Relaxed structures: P21/c La2Si2O7(011) on Pnma LaGaO3(100)

1 cell of La2Si2O7(011) on 2 of LaGaO3(100), with [100] along [001]; the film is strained by +1.6% and −1.6% in the plane and +0.2% along its normal. The learned potential PET-MAD placed the film on the substrate, for up to three pairs of terminations. DFT then relaxed up to 6 Å on each side of the interface, with the rest of the substrate held and the rest of the film rigid, and the same atoms of each slab alone.

The interface (28 Ga, 52 La, 168 O and 24 Si atoms), relaxed in r2SCAN+rVV10:
272
Lattice="5.5103 0 0 0 15.5423 0 0 0 56" pbc="T T F"
O 1.032 3.967 7.398
O 1.028 7.688 7.398
O 1.032 11.738 7.398
O 1.028 15.459 7.398
La 0.16 1.944 8.245
La 0.16 9.715 8.245
O 3.164 5.83 8.25
O 3.164 13.601 8.25
O 2.596 1.939 8.426
Ga 2.615 3.963 8.44
Ga 2.613 7.696 8.439
O 2.596 9.71 8.426
Ga 2.615 11.734 8.44
Ga 2.613 15.467 8.439
La 0.061 5.83 8.461
La 0.061 13.601 8.461
O 4.293 0.219 9.5
O 4.291 3.667 9.496
O 4.293 7.99 9.5
O 4.291 11.438 9.496
O 1.589 4.148 10.033
O 1.587 7.505 10.032
O 1.589 11.919 10.033
O 1.587 15.276 10.032
La 2.841 1.942 10.954
La 2.841 9.713 10.954
O 0.347 1.943 11.096
Ga 5.508 3.898 11.114
O 5.153 5.828 11.104
Ga 5.508 7.759 11.114
O 0.347 9.714 11.096
Ga 5.508 11.669 11.114
O 5.153 13.599 11.104
Ga 5.508 15.53 11.114
La 2.749 5.828 11.308
La 2.749 13.599 11.308
O 4.005 0.286 12.358
O 4.006 3.598 12.358
O 4.005 8.057 12.358
O 4.006 11.369 12.358
O 1.233 4.173 12.66
O 1.233 7.484 12.66
O 1.233 11.944 12.66
O 1.233 15.255 12.66
La 5.482 1.943 13.764
O 3.137 5.828 13.836
La 5.482 9.714 13.764
O 3.137 13.6 13.836
Ga 2.755 0 13.886
O 2.374 1.943 13.936
Ga 2.755 3.886 13.886
Ga 2.755 7.771 13.886
O 2.374 9.714 13.936
Ga 2.755 11.657 13.886
La 0.028 5.828 14.008
La 0.028 13.6 14.008
O 4.277 0.287 15.112
O 4.277 3.599 15.112
O 4.277 8.058 15.112
O 4.277 11.37 15.112
O 1.522 4.173 15.405
O 1.522 7.484 15.405
O 1.522 11.944 15.405
O 1.522 15.255 15.405
La 2.784 1.943 16.51
La 2.784 9.714 16.51
Ga 0 0 16.631
Ga 0 3.886 16.631
O 5.129 5.828 16.582
Ga 0 7.771 16.631
Ga 0 11.657 16.631
O 5.129 13.6 16.582
O 0.382 1.943 16.681
O 0.382 9.714 16.681
La 2.727 5.828 16.753
La 2.727 13.6 16.753
O 3.988 0.287 17.858
O 3.988 3.599 17.858
O 3.988 8.058 17.858
O 3.988 11.37 17.858
O 1.233 4.173 18.151
O 1.233 7.484 18.151
O 1.233 11.944 18.151
O 1.233 15.255 18.151
La 5.482 1.943 19.255
O 3.137 5.828 19.327
La 5.482 9.714 19.255
O 3.137 13.6 19.327
Ga 2.755 0 19.377
O 2.374 1.943 19.427
Ga 2.755 3.886 19.377
Ga 2.755 7.771 19.377
O 2.374 9.714 19.427
Ga 2.755 11.657 19.377
La 0.028 5.828 19.499
La 0.028 13.6 19.499
O 4.332 0.275 20.542
O 4.305 8.054 20.549
O 4.251 11.4 20.614
O 4.265 3.585 20.652
O 1.507 4.128 20.896
O 1.548 7.495 20.907
O 1.502 11.933 20.902
O 1.546 15.251 20.964
La 2.752 9.696 21.907
La 2.774 2.036 21.968
O 5.146 5.813 21.969
Ga 0.016 7.696 22.112
O 0.319 9.73 22.095
O 5.143 13.602 22.053
Ga 5.483 15.532 22.147
Ga 0.066 3.916 22.249
Ga 5.485 11.681 22.154
La 2.689 13.55 22.217
O 0.386 1.87 22.311
La 2.723 5.791 22.257
O 3.805 0.168 23.138
O 3.956 8.065 23.184
O 3.848 11.488 23.316
O 4.131 3.533 23.426
O 1.434 4.161 23.616
O 1.329 7.617 23.629
O 1.159 11.847 23.745
O 1.127 15.126 23.976
Ga 2.729 0.233 24.643
La 0.014 9.601 24.575
Ga 2.887 7.639 24.684
O 2.324 2.032 24.829
Ga 2.943 3.946 24.823
Ga 2.812 11.506 24.939
La 5.456 1.93 24.975
O 3.088 5.813 25.08
O 2.275 9.682 25.231
La 5.496 13.319 25.436
O 4.314 7.984 25.837
O 2.362 13.135 25.792
O 4.114 15.413 25.773
O 4.448 11.21 25.943
O 4.112 3.636 26.344
La 4.895 6.081 27.049
O 1.142 1.124 27.241
La 3.346 9.364 27.504
La 2.883 14.699 27.713
O 4.969 13.604 27.917
O 2.901 7.025 28.079
O 0.083 8.246 28.093
O 4.174 1.02 28.438
La 2.866 3.015 28.466
Si 0.266 1.079 28.639
O 1.809 12.996 28.975
O 4.117 5.05 29.12
O 1.836 10.013 29.129
O 4.709 10.499 29.057
Si 0.363 9.368 29.218
O 1.513 5.051 29.295
Si 0.362 13.664 29.275
Si 2.803 6.033 29.36
O 0.805 15.269 29.411
O 0.711 2.385 29.479
La 3.102 11.661 30.409
O 5.123 13.17 30.609
O 3.466 2.855 30.728
O 0.161 8.781 30.741
O 2.932 6.803 30.796
La 0.169 3.978 31.208
O 2.843 0.44 31.775
O 1.457 10.893 31.945
Si 0.267 9.793 31.999
Si 3.04 2.041 32.061
O 2.517 13.332 32.082
O 4.413 10.653 32.296
Si 2.997 6.368 32.364
O 1.673 2.658 32.715
O 4.241 5.333 32.679
O 1.629 5.595 32.821
Si 2.815 14.735 32.809
La 0.205 12.832 32.946
O 4.257 2.296 33.118
O 0.661 8.944 33.279
O 3.318 7.591 33.38
O 4.182 14.644 33.69
O 1.583 14.821 33.909
La 2.894 9.849 34.081
La 0.101 6.957 34.245
La 2.952 4.024 34.532
La 0.16 1.132 34.697
O 1.472 11.698 34.869
O 4.381 11.875 35.084
O 5.252 3.39 35.392
O 2.389 2.038 35.5
O 4.306 8.686 35.659
La 2.85 13.686 35.836
O 1.425 5.387 35.957
O 4.319 5.652 36.047
O 1.395 8.375 36.006
Si 0.242 11.788 35.972
Si 0.049 4.619 36.382
O 4.159 0.31 36.478
Si 0.029 8.96 36.682
Si 2.792 1.149 36.779
O 0.568 13.129 36.791
O 1.538 0.128 36.906
O 0.221 10.54 36.998
La 2.902 7.08 37.477
O 0.057 4.173 37.94
O 5.116 8.192 38.03
O 3.412 13.562 38.046
O 2.973 2.033 38.132
La 0.122 14.669 38.593
O 2.803 11.211 39.077
O 1.482 6.085 39.167
Si 0.231 5.058 39.292
O 2.451 8.623 39.275
Si 2.993 12.79 39.393
O 4.373 5.896 39.59
Si 2.977 1.587 39.689
O 4.215 0.551 40.024
O 1.599 0.822 40.116
Si 2.781 9.959 40.099
O 1.625 13.372 40.069
La 0.175 8.059 40.241
O 4.228 13.066 40.413
O 0.632 4.171 40.574
O 3.289 2.818 40.675
O 4.152 9.871 40.985
O 1.554 10.048 41.204
La 2.865 5.076 41.376
La 0.072 2.184 41.54
La 2.923 14.794 41.827
La 0.131 11.901 41.992
O 1.443 6.925 42.164
O 4.352 7.101 42.379
O 5.223 14.159 42.688
O 2.36 12.808 42.795
O 4.277 3.913 42.955
La 2.821 8.913 43.131
O 1.396 0.614 43.252
O 4.29 0.879 43.342
O 1.366 3.602 43.301
Si 0.213 7.015 43.267
Si 0.019 15.386 43.677
O 4.092 11.095 43.827
Si 0.009 4.205 43.962
O 0.469 8.412 43.999
O 1.483 10.875 44.115
Si 2.713 11.939 44.106
O 0.209 5.786 44.292
La 2.904 2.186 44.867
O 5.472 14.902 45.212
O 5.106 3.504 45.349
O 3.248 8.81 45.44
O 2.765 12.795 45.489
La 5.491 9.967 45.767
O 2.823 6.359 46.293
O 1.361 1.26 46.449
Si 0.081 0.265 46.569
O 2.434 3.751 46.617
Si 2.755 7.948 46.7
O 4.35 1.293 46.754
Si 2.733 12.183 47.029
O 1.204 8.251 47.136
O 4.069 11.248 47.132
O 1.285 11.479 47.233
La 0.233 3.149 47.428
Si 2.803 5.125 47.361
O 0.203 14.791 47.811
O 3.765 8.154 47.96
O 4.261 5.083 48.098
O 3.007 13.228 48.227
O 1.58 5.338 48.428
La 5.287 12.836 48.476
La 0.01 6.981 48.612

The strained slab of P21/c La2Si2O7(011) alone (24 La, 84 O and 24 Si atoms), relaxed in r2SCAN+rVV10:
132
Lattice="5.5103 0 0 0 15.5423 0 0 0 34.56" pbc="T T F"
La 3.026 14.798 6.743
O 1.445 0.907 6.839
La 3.223 8.903 6.889
O 0.024 8.525 7.073
O 4.287 1.177 7.154
O 4.793 13.574 7.312
O 2.781 6.918 7.483
Si 0.225 1.11 7.914
La 2.797 3.067 7.902
O 1.725 10.286 8.087
O 4.457 10.493 8.19
O 1.826 13.498 8.184
Si 0.285 9.562 8.288
O 4.17 4.91 8.559
Si 0.266 13.804 8.592
O 0.597 2.468 8.682
Si 2.929 5.94 8.756
O 1.655 4.944 8.915
O 0.175 15.403 8.963
La 3.035 11.776 9.573
O 0.257 8.938 9.823
O 5.273 12.967 9.867
O 3.468 2.66 9.959
O 3.071 6.861 10.102
La 0.116 4.008 10.482
O 2.801 0.399 11.03
Si 0.301 9.805 11.204
O 1.526 10.875 11.193
Si 3.018 1.985 11.349
O 2.548 13.31 11.347
O 4.433 10.655 11.473
Si 2.998 6.366 11.641
O 1.667 2.632 11.981
O 4.219 5.317 11.995
O 1.621 5.598 12.066
Si 2.807 14.715 12.073
La 0.197 12.836 12.191
O 4.249 2.3 12.364
O 0.653 8.948 12.524
O 3.31 7.595 12.625
O 4.173 14.648 12.936
O 1.575 14.824 13.155
La 2.886 9.852 13.327
La 0.093 6.961 13.49
La 2.944 4.028 13.778
La 0.152 1.135 13.943
O 1.464 11.701 14.114
O 4.373 11.878 14.329
O 5.244 3.393 14.638
O 2.381 2.042 14.746
O 4.298 8.689 14.905
La 2.842 13.69 15.081
O 1.417 5.391 15.202
Si 0.234 11.791 15.218
O 4.311 5.656 15.292
O 1.387 8.379 15.252
Si 0.041 4.623 15.628
O 4.151 0.313 15.724
Si 0.021 8.963 15.928
Si 2.784 1.153 16.025
O 0.56 13.132 16.037
O 1.53 0.131 16.152
O 0.213 10.543 16.244
La 2.894 7.083 16.723
O 0.048 4.176 17.185
O 5.107 8.195 17.276
O 3.404 13.565 17.291
O 2.964 2.036 17.377
La 0.114 14.673 17.839
O 2.795 11.214 18.323
O 1.474 6.089 18.413
Si 0.223 5.062 18.538
O 2.442 8.626 18.52
Si 2.985 12.794 18.638
O 4.364 5.899 18.836
Si 2.969 1.591 18.934
O 4.207 0.554 19.269
Si 2.773 9.962 19.344
O 1.617 13.376 19.314
O 1.591 0.825 19.362
La 0.167 8.063 19.486
O 4.22 13.069 19.659
O 0.623 4.175 19.82
O 3.28 2.821 19.921
O 4.144 9.875 20.231
O 1.545 10.051 20.45
La 2.857 5.079 20.622
La 0.064 2.188 20.785
La 2.915 14.797 21.073
La 0.122 11.905 21.238
O 1.434 6.928 21.41
O 4.344 7.105 21.624
O 5.215 14.163 21.933
O 2.352 12.811 22.041
O 4.269 3.916 22.2
La 2.813 8.916 22.376
O 1.388 0.617 22.497
O 1.358 3.605 22.547
Si 0.204 7.018 22.513
O 4.282 0.883 22.587
Si 0.011 15.389 22.922
O 4.083 11.098 23.073
Si 0.001 4.208 23.207
O 0.461 8.416 23.244
O 1.475 10.879 23.361
Si 2.705 11.943 23.351
O 0.201 5.789 23.537
La 2.896 2.189 24.112
O 5.464 14.905 24.457
O 5.098 3.508 24.594
O 3.24 8.813 24.686
O 2.757 12.799 24.734
La 5.482 9.971 25.012
O 2.815 6.363 25.539
O 1.353 1.263 25.694
Si 0.073 0.268 25.814
O 2.426 3.755 25.862
Si 2.747 7.952 25.945
O 4.342 1.296 26
Si 2.725 12.186 26.275
O 1.196 8.255 26.381
O 4.061 11.251 26.378
O 1.277 11.482 26.478
Si 2.795 5.128 26.607
La 0.225 3.152 26.674
O 0.195 14.795 27.057
O 3.756 8.157 27.206
O 4.253 5.087 27.343
O 2.999 13.232 27.473
O 1.572 5.341 27.674
La 5.279 12.839 27.722
La 0.002 6.984 27.857

The interface (28 Ga, 52 La, 168 O and 24 Si atoms), relaxed in r2SCAN+rVV10:
272
Lattice="5.5103 0 0 0 15.5423 0 0 0 56" pbc="T T F"
O 4.745 7.749 7.433
O 4.745 15.52 7.433
O 1.026 3.901 7.479
O 1.026 11.672 7.479
O 2.537 1.768 8.386
O 2.949 5.832 8.425
Ga 3.117 7.728 8.415
O 2.537 9.539 8.386
O 2.949 13.603 8.425
Ga 3.117 15.499 8.415
La 0.128 1.846 8.461
Ga 2.582 3.889 8.498
La 0.034 5.755 8.515
La 0.128 9.618 8.461
Ga 2.582 11.66 8.498
La 0.034 13.526 8.515
O 4.255 3.638 9.444
O 4.255 11.409 9.444
O 1.3 7.517 9.815
O 1.3 15.288 9.815
O 4.018 0.18 10.037
O 4.018 7.951 10.037
O 1.591 4.049 10.127
O 1.591 11.82 10.127
La 2.779 1.924 11.12
La 2.779 9.695 11.12
O 0.307 1.94 11.212
Ga 0.008 3.883 11.241
O 5.134 5.77 11.158
Ga 5.49 7.729 11.23
O 0.307 9.711 11.212
Ga 0.008 11.655 11.241
O 5.134 13.541 11.158
Ga 5.49 15.5 11.23
La 2.716 5.895 11.274
La 2.716 13.666 11.274
O 3.98 3.593 12.412
O 3.98 11.364 12.412
O 4.046 0.281 12.561
O 4.046 8.053 12.561
O 1.233 4.173 12.741
O 1.233 7.484 12.741
O 1.233 11.944 12.741
O 1.233 15.255 12.741
La 5.482 1.943 13.845
La 5.482 9.714 13.845
O 3.137 5.828 13.917
O 3.137 13.6 13.917
Ga 2.755 0 13.967
O 2.374 1.943 14.016
Ga 2.755 3.886 13.967
Ga 2.755 7.771 13.967
O 2.374 9.714 14.016
Ga 2.755 11.657 13.967
La 0.028 5.828 14.088
La 0.028 13.6 14.088
O 4.277 0.287 15.193
O 4.277 3.599 15.193
O 4.277 8.058 15.193
O 4.277 11.37 15.193
O 1.522 4.173 15.486
O 1.522 7.484 15.486
O 1.522 11.944 15.486
O 1.522 15.255 15.486
La 2.784 1.943 16.59
La 2.784 9.714 16.59
Ga 0 0 16.712
Ga 0 3.886 16.712
O 5.129 5.828 16.662
Ga 0 7.771 16.712
Ga 0 11.657 16.712
O 5.129 13.6 16.662
O 0.382 1.943 16.762
La 2.727 5.828 16.834
O 0.382 9.714 16.762
La 2.727 13.6 16.834
O 3.988 0.287 17.938
O 3.988 3.599 17.938
O 3.988 8.058 17.938
O 3.988 11.37 17.938
O 1.233 4.173 18.231
O 1.233 7.484 18.231
O 1.233 11.944 18.231
O 1.233 15.255 18.231
La 5.482 1.943 19.336
La 5.482 9.714 19.336
O 3.137 5.828 19.408
O 3.137 13.6 19.408
Ga 2.755 0 19.457
O 2.374 1.943 19.507
Ga 2.755 3.886 19.457
Ga 2.755 7.771 19.457
O 2.374 9.714 19.507
Ga 2.755 11.657 19.457
La 0.028 5.828 19.579
La 0.028 13.6 19.579
O 4.349 3.687 20.617
O 4.317 11.46 20.598
O 4.176 0.185 20.808
O 1.331 7.5 20.767
O 1.397 15.238 20.832
O 4.104 7.975 20.881
O 1.582 4.176 21.046
O 1.59 11.942 21.089
La 2.747 9.738 21.989
O 0.31 9.786 22.023
Ga 0.058 0.035 22.236
La 2.784 1.878 22.157
O 0.36 2.004 22.201
Ga 0.025 3.916 22.224
La 2.831 5.892 22.157
Ga 5.434 11.618 22.183
O 5.297 5.873 22.287
Ga 0.073 7.854 22.296
O 5.281 13.517 22.331
La 2.817 13.692 22.288
O 3.892 3.724 23.244
O 1.801 7.887 23.17
O 3.824 11.463 23.313
O 1.587 15.37 23.352
O 4.266 0.224 23.613
O 4.527 8.058 23.922
O 1.093 4.058 24.06
O 1.211 11.614 24.49
O 3.02 5.915 24.716
Ga 2.751 7.818 24.717
Ga 2.844 3.938 24.812
O 2.608 1.99 24.854
La 5.335 2.014 24.945
Ga 2.386 0.177 25.027
Ga 2.952 11.331 24.977
La 5.426 5.838 25.228
La 5.429 13.73 25.185
O 2.966 13.995 25.29
O 3.018 9.498 25.589
La 0.039 9.784 25.673
O 1.198 7.676 25.844
O 0.735 0.214 25.904
O 4.176 3.801 26.116
O 4.235 11.837 26.137
O 4.328 6.347 27.486
O 1.275 5.471 27.651
La 2.917 13.523 27.713
O 0.113 13.777 27.702
La 2.416 7.694 27.84
O 0.662 9.403 27.929
O 3.118 0.127 28.158
La 3.01 3.832 28.478
Si 5.488 5.897 28.556
O 1.504 12.032 28.912
O 4.246 12.045 29.049
Si 0.125 12.854 29.04
O 3.848 8.955 29.153
O 1.654 2.059 29.284
Si 5.446 8.883 29.291
O 0.452 7.274 29.35
Si 2.926 1.052 29.456
O 4.95 4.756 29.512
O 4.174 2.093 29.631
La 2.805 10.803 30.423
O 0.184 13.592 30.536
O 2.224 4.45 30.593
O 0.564 9.552 30.599
O 2.821 0.14 30.819
La 0.201 3.038 31.18
O 3.044 6.636 31.743
Si 0.061 12.772 31.946
Si 2.775 5.032 31.995
O 4.351 11.7 31.969
O 3.309 9.268 32.137
O 1.425 11.906 32.246
Si 2.859 0.661 32.358
O 4.125 4.353 32.605
O 1.632 1.709 32.694
O 4.233 1.433 32.798
Si 3.046 7.84 32.813
La 0.147 9.738 32.923
O 1.605 4.731 33.096
O 5.201 13.626 33.256
O 2.544 14.979 33.358
O 1.68 7.926 33.668
O 4.279 7.749 33.887
La 2.968 12.721 34.059
La 0.251 0.07 34.222
La 2.91 3.003 34.51
La 0.192 5.896 34.675
O 4.39 10.872 34.846
O 1.481 10.695 35.061
O 0.61 3.638 35.37
O 3.473 4.989 35.478
O 1.556 13.884 35.637
La 3.012 8.884 35.813
O 4.437 1.641 35.934
Si 0.11 10.782 35.95
O 1.543 1.375 36.024
O 4.467 14.195 35.984
Si 0.303 2.409 36.36
O 1.703 6.718 36.456
Si 0.323 13.61 36.66
Si 3.07 5.878 36.757
O 5.294 9.441 36.769
O 4.324 6.9 36.884
O 0.13 12.03 36.976
La 2.96 15.49 37.455
O 0.295 2.855 37.917
O 2.45 9.008 38.023
O 0.747 14.378 38.008
O 2.889 4.995 38.109
La 0.23 7.901 38.571
O 4.38 0.943 39.145
O 3.059 11.359 39.054
Si 0.12 1.97 39.27
O 3.411 13.947 39.252
Si 2.869 9.78 39.37
O 1.489 1.132 39.568
Si 2.885 5.441 39.666
O 1.647 6.477 40.001
O 4.237 9.198 40.046
O 4.263 6.206 40.094
Si 3.081 12.611 40.077
La 0.176 14.511 40.218
O 1.634 9.505 40.391
O 5.23 2.857 40.551
O 2.573 4.21 40.653
O 1.71 12.699 40.963
O 4.308 12.522 41.182
La 2.997 1.952 41.354
La 0.28 4.843 41.517
La 2.939 7.777 41.805
La 0.221 10.669 41.97
O 4.419 0.103 42.142
O 1.51 15.469 42.356
O 0.639 8.411 42.665
O 3.502 9.763 42.773
O 1.585 3.115 42.932
La 3.041 13.657 43.108
Si 0.139 0.013 43.245
O 4.466 6.414 43.23
O 4.496 3.426 43.279
O 1.572 6.149 43.319
Si 0.333 7.184 43.654
O 1.77 11.476 43.805
Si 0.343 2.823 43.939
O 5.393 14.158 43.976
Si 3.149 10.631 44.083
O 4.379 11.695 44.093
O 0.143 1.242 44.269
La 2.958 4.842 44.844
O 0.39 7.668 45.189
O 0.756 3.524 45.326
O 2.614 13.76 45.418
O 3.097 9.775 45.466
La 0.371 12.603 45.744
O 3.039 0.668 46.271
O 4.501 5.768 46.426
Si 0.271 6.763 46.546
O 3.428 3.276 46.594
O 1.512 5.735 46.732
Si 3.107 14.622 46.677
Si 3.129 10.387 47.007
O 1.793 11.323 47.11
O 4.658 14.319 47.113
O 4.577 11.091 47.21
Si 3.059 1.903 47.339
La 0.119 3.879 47.406
O 0.148 7.779 47.789
O 2.097 14.416 47.938
O 1.601 1.945 48.075
O 2.855 9.342 48.205
O 4.282 1.69 48.406
La 0.575 9.734 48.454
La 0.341 0.047 48.589
